Relaxed crystal structures

Dy2O3 (C2/m), relaxed in r2SCAN0:
{"group": "C2/m", "cell": {"a": 13.851, "b": 3.473, "c": 8.565, "beta": 100.03}, "sites": [["Dy", "4i", 0.1352, 0, 0.4869], ["Dy", "4i", 0.1906, 0, 0.1374], ["Dy", "4i", 0.4669, 0, 0.1868], ["O", "2a", 0, 0, 0], ["O", "4i", 0.0286, 0, 0.6565], ["O", "4i", 0.2938, 0, 0.3764], ["O", "4i", 0.3252, 0, 0.0298], ["O", "4i", 0.3722, 0, 0.7174]]}

DyBO3 (P-1), relaxed in r2SCAN0:
{"group": "P-1", "cell": {"a": 6.083, "b": 6.323, "c": 6.327, "alpha": 92.32, "beta": 107.76, "gamma": 107.98}, "sites": [["Dy", "2i", 0.0536, 0.3429, 0.2708], ["Dy", "2i", 0.4401, 0.2209, 0.8186], ["B", "2i", 0.0219, 0.7856, 0.2386], ["B", "2i", 0.4854, 0.2678, 0.279], ["O", "2i", 0.036, 0.0252, 0.7742], ["O", "2i", 0.091, 0.369, 0.6453], ["O", "2i", 0.1523, 0.717, 0.1249], ["O", "2i", 0.3698, 0.3847, 0.1274], ["O", "2i", 0.3817, 0.839, 0.7961], ["O", "2i", 0.4453, 0.2613, 0.4756]]}

Ba3Dy4O9 (R32), relaxed in r2SCAN0:
{"group": "R32", "cell": {"a": 6.069, "c": 25.324}, "sites": [["Ba", "3a", 0, 0, 0], ["Ba", "6c", 0, 0, 0.4169], ["Dy", "6c", 0, 0, 0.1566], ["Dy", "6c", 0, 0, 0.2818], ["O", "9d", 0.5641, 0, 0], ["O", "18f", 0.0141, 0.4449, 0.4439]]}

Dy2Sn2O7 (Fd-3m), relaxed in r2SCAN0:
{"group": "Fd-3m", "origin": 2, "cell": {"a": 10.32}, "sites": [["Dy", "16c", 0, 0, 0], ["Sn", "16d", 0.5, 0.5, 0.5], ["O", "8a", 0.125, 0.125, 0.125], ["O", "48f", 0.413, 0.125, 0.125]]}

DyAlO3 (Pnma), relaxed in r2SCAN0:
{"group": "Pnma", "cell": {"a": 5.288, "b": 7.325, "c": 5.145}, "sites": [["Dy", "4c", 0.0525, 0.25, 0.4878], ["Al", "4a", 0, 0, 0], ["O", "4c", 0.4792, 0.25, 0.5829], ["O", "8d", 0.2074, 0.5439, 0.707]]}

DyBO3 (P-1), relaxed in r2SCAN:
{"group": "P-1", "cell": {"a": 6.109, "b": 6.35, "c": 6.354, "alpha": 92.3, "beta": 107.82, "gamma": 108.04}, "sites": [["Dy", "2i", 0.0543, 0.3436, 0.2712], ["Dy", "2i", 0.4395, 0.2208, 0.8189], ["B", "2i", 0.0226, 0.7863, 0.2386], ["B", "2i", 0.4854, 0.2676, 0.2793], ["O", "2i", 0.0354, 0.0242, 0.774], ["O", "2i", 0.0906, 0.3688, 0.6451], ["O", "2i", 0.1528, 0.7175, 0.1245], ["O", "2i", 0.3698, 0.385, 0.1274], ["O", "2i", 0.3815, 0.8392, 0.7958], ["O", "2i", 0.4453, 0.2612, 0.4763]]}

LiDyO2 (Pnma), relaxed in r2SCAN0:
{"group": "Pnma", "cell": {"a": 11.104, "b": 3.357, "c": 5.235}, "sites": [["Li", "4c", 0.0661, 0.25, 0.0959], ["Dy", "4c", 0.3597, 0.25, 0.0447], ["O", "4c", 0.0268, 0.25, 0.7419], ["O", "4c", 0.2045, 0.25, 0.3045]]}

Dy3GaO6 (Cmc21), relaxed in r2SCAN0:
{"group": "Cmc2_1", "cell": {"a": 8.792, "b": 11.024, "c": 5.376}, "sites": [["Dy", "4a", 0, 0.1024, 0], ["Dy", "8b", 0.1929, 0.3947, 0.047], ["Ga", "4a", 0, 0.3067, 0.5787], ["O", "4a", 0, 0.2845, 0.2431], ["O", "4a", 0, 0.4603, 0.7198], ["O", "8b", 0.1604, 0.0162, 0.2744], ["O", "8b", 0.1574, 0.2364, 0.7558]]}

SrDy2O4 (Pnma), relaxed in r2SCAN0:
{"group": "Pnma", "cell": {"a": 10.022, "b": 3.395, "c": 11.865}, "sites": [["Sr", "4c", 0.2477, 0.25, 0.1496], ["Dy", "4c", 0.0767, 0.25, 0.8893], ["Dy", "4c", 0.0776, 0.25, 0.388], ["O", "4c", 0.0741, 0.25, 0.5776], ["O", "4c", 0.2881, 0.25, 0.825], ["O", "4c", 0.3741, 0.25, 0.5195], ["O", "4c", 0.486, 0.25, 0.2837]]}

BaDy2O4 (Pnma), relaxed in r2SCAN0:
{"group": "Pnma", "cell": {"a": 10.362, "b": 3.441, "c": 12.064}, "sites": [["Ba", "4c", 0.247, 0.25, 0.1492], ["Dy", "4c", 0.0738, 0.25, 0.3888], ["Dy", "4c", 0.0779, 0.25, 0.891], ["O", "4c", 0.0705, 0.25, 0.5743], ["O", "4c", 0.2904, 0.25, 0.8407], ["O", "4c", 0.3841, 0.25, 0.5181], ["O", "4c", 0.4816, 0.25, 0.283]]}

Dy3TaO7 (C2221), relaxed in r2SCAN0:
{"group": "C222_1", "cell": {"a": 7.476, "b": 10.435, "c": 7.386}, "sites": [["Dy", "4a", 0.0335, 0, 0], ["Dy", "8c", 0.2325, 0.2677, 0.7583], ["Ta", "4a", 0.5016, 0, 0], ["O", "4b", 0, 0.1292, 0.25], ["O", "4b", 0, 0.5677, 0.25], ["O", "4b", 0, 0.861, 0.25], ["O", "8c", 0.1794, 0.3717, 0.0427], ["O", "8c", 0.2048, 0.3775, 0.4759]]}

DyTaO4 (P2/c), relaxed in r2SCAN0:
{"group": "P2/c", "cell": {"a": 5.092, "b": 5.417, "c": 5.278, "beta": 96.48}, "sites": [["Dy", "2e", 0, 0.2341, 0.25], ["Ta", "2f", 0.5, 0.6951, 0.25], ["O", "4g", 0.2515, 0.0834, 0.5993], ["O", "4g", 0.2686, 0.4377, 0.9919]]}

DyNbO4 (C2/c), relaxed in r2SCAN0:
{"group": "C2/c", "cell": {"a": 7.021, "b": 10.899, "c": 5.054, "beta": 131.56}, "sites": [["Dy", "4e", 0, 0.1289, 0.25], ["Nb", "4e", 0, 0.6069, 0.25], ["O", "8f", 0.1593, 0.2899, 0.6616], ["O", "8f", 0.2453, 0.4679, 0.2031]]}

Dy2Ti2O7 (Fd-3m), relaxed in r2SCAN0:
{"group": "Fd-3m", "origin": 2, "cell": {"a": 10.03}, "sites": [["Dy", "16c", 0, 0, 0], ["Ti", "16d", 0.5, 0.5, 0.5], ["O", "8a", 0.125, 0.125, 0.125], ["O", "48f", 0.4206, 0.125, 0.125]]}

Nb2O5 (C2/m), relaxed in r2SCAN0:
{"group": "C2/m", "cell": {"a": 12.792, "b": 3.803, "c": 3.955, "beta": 90.7}, "sites": [["Nb", "4i", 0.1465, 0, 0.0677], ["O", "2a", 0, 0, 0], ["O", "4i", 0.1488, 0, 0.5114], ["O", "4i", 0.315, 0, -0.0046]]}
